Relaxed crystal structures

Co2Au2O5 (Cm), relaxed in r2SCAN+U:
{"group": "Cm", "cell": {"a": 5.043, "b": 2.856, "c": 13.979, "beta": 97.78}, "sites": [["Co", "2a", 0, 0, 0], ["Co", "2a", 0.4019, 0, 0.2909], ["Au", "2a", 0.1057, 0, 0.5101], ["Au", "2a", 0.2067, 0, 0.7807], ["O", "2a", 0.0441, 0, 0.6454], ["O", "2a", 0.0958, 0, 0.3618], ["O", "2a", 0.3049, 0, 0.9291], ["O", "2a", 0.6905, 0, 0.0629], ["O", "2a", 0.7107, 0, 0.228]]}

Co2Au2O5 (P-1), relaxed in r2SCAN+U:
{"group": "P-1", "cell": {"a": 2.991, "b": 6.679, "c": 10.977, "alpha": 88.13, "beta": 84.58, "gamma": 90.19}, "sites": [["Co", "2i", 0.7115, 0.0627, 0.1146], ["Co", "2i", 0.1548, 0.2608, 0.3154], ["Au", "1f", 0.5, 0, 0.5], ["Au", "1h", 0.5, 0.5, 0.5], ["Au", "2i", 0.2129, 0.5707, 0.1077], ["O", "2i", 0.2232, 0.876, 0.0786], ["O", "2i", 0.2006, 0.2619, 0.1449], ["O", "2i", 0.6557, 0.0741, 0.3176], ["O", "2i", 0.6578, 0.4452, 0.3217], ["O", "2i", 0.1532, 0.2499, 0.4898]]}

Co3Au2O6 (P-3m1), relaxed in r2SCAN+U:
{"group": "P-3m1", "cell": {"a": 2.867, "c": 16.417}, "sites": [["Co", "1a", 0, 0, 0], ["Co", "2c", 0, 0, 0.3705], ["Au", "2d", "1/3", "2/3", 0.1852], ["O", "2d", "1/3", "2/3", 0.0584], ["O", "2d", "1/3", "2/3", 0.3097], ["O", "2d", "1/3", "2/3", 0.5769]]}

Co2Au2O5 (P-1), relaxed in r2SCAN+U:
{"group": "P-1", "cell": {"a": 2.976, "b": 6.228, "c": 13.348, "alpha": 95.72, "beta": 95.91, "gamma": 103.48}, "sites": [["Co", "2i", 0.2149, 0.0155, 0.4063], ["Co", "2i", 0.4786, 0.7792, 0.1981], ["Au", "1a", 0, 0, 0], ["Au", "1g", 0, 0.5, 0.5], ["Au", "2i", 0.2054, 0.6593, 0.7599], ["O", "2i", 0.0037, 0.8798, 0.1314], ["O", "2i", 0.1781, 0.8365, 0.5163], ["O", "2i", 0.2867, 0.2459, 0.3229], ["O", "2i", 0.3148, 0.4578, 0.1606], ["O", "2i", 0.3917, 0.135, 0.6627]]}

Co2Au2O5 (C2/m), relaxed in r2SCAN+U:
{"group": "C2/m", "cell": {"a": 10.353, "b": 5.954, "c": 16.129, "beta": 103.29}, "sites": [["Co", "2a", 0, 0, 0], ["Co", "2b", 0, 0.5, 0], ["Co", "4e", 0.25, 0.25, 0], ["Co", "4i", 0.3865, 0, 0.1404], ["Co", "4i", 0.7328, 0, 0.1862], ["Au", "4i", 0.2782, 0, 0.3068], ["Au", "8j", 0.5283, 0.2539, 0.3063], ["Au", "4f", 0.25, 0.25, 0.5], ["O", "4i", 0.6894, 0, 0.0646], ["O", "4i", 0.2023, 0, 0.062], ["O", "8j", 0.4327, 0.2334, 0.0613], ["O", "4i", 0.5683, 0, 0.2308], ["O", "8j", 0.8421, 0.2684, 0.2328], ["O", "4i", 0.9842, 0, 0.3753], ["O", "8j", 0.7165, 0.2529, 0.372]]}

Co2Au2O5 (P-3m1), relaxed in r2SCAN+U:
{"group": "P-3m1", "cell": {"a": 5.998, "c": 28.662}, "sites": [["Au", "1a", 0, 0, 0], ["Au", "3e", 0.5, 0, 0], ["Au", "6i", 0.1679, 0.8321, 0.2706], ["Au", "6i", 0.499, 0.501, 0.4262], ["Co", "2d", "1/3", "2/3", 0.106], ["Co", "6i", 0.8338, 0.1662, 0.1033], ["Co", "2c", 0, 0, 0.1808], ["Co", "2d", "1/3", "2/3", 0.7955], ["Co", "2d", "1/3", "2/3", 0.6624], ["Co", "2c", 0, 0, 0.4301], ["O", "2c", 0, 0, 0.0708], ["O", "6i", 0.4989, 0.5011, 0.0721], ["O", "2d", "1/3", "2/3", 0.8627], ["O", "6i", 0.1588, 0.8412, 0.1369], ["O", "6i", 0.8461, 0.1539, 0.2304], ["O", "6i", 0.4899, 0.5101, 0.3074], ["O", "6i", 0.8226, 0.1774, 0.388], ["O", "6i", 0.1744, 0.8256, 0.4619]]}

Co2Au2O5 (P42mc), relaxed in r2SCAN+U:
{"group": "P4_2mc", "cell": {"a": 6.664, "c": 5.59}, "sites": [["Co", "4d", 0.2049, 0, 0], ["Au", "4e", 0.2883, 0.5, 0.206], ["O", "2a", 0, 0, 0.2475], ["O", "8f", 0.2796, 0.2852, 0.457]]}

Co2Au2O5 (C2/m), relaxed in r2SCAN+U:
{"group": "C2/m", "cell": {"a": 26.568, "b": 2.879, "c": 12.072, "beta": 112.61}, "sites": [["Co", "4i", 0.0457, 0, 0.1553], ["Co", "4i", 0.1526, 0, 0.7022], ["Co", "4i", 0.2454, 0, 0.2456], ["Co", "4i", 0.3569, 0, 0.8048], ["Au", "4i", 0.2002, 0, 0.4746], ["Au", "4i", 0.3025, 0, 0.0262], ["Au", "4i", 0.3999, 0, 0.5676], ["Au", "4i", 0.447, 0, 0.2302], ["O", "4i", 0.0011, 0, 0.2484], ["O", "4i", 0.1031, 0, 0.0996], ["O", "4i", 0.1073, 0, 0.7893], ["O", "4i", 0.1859, 0, 0.2961], ["O", "4i", 0.2143, 0, 0.6539], ["O", "4i", 0.2951, 0, 0.854], ["O", "4i", 0.3063, 0, 0.1975], ["O", "4i", 0.3865, 0, 0.3942], ["O", "4i", 0.4137, 0, 0.7463], ["O", "4i", 0.4968, 0, 0.9385]]}
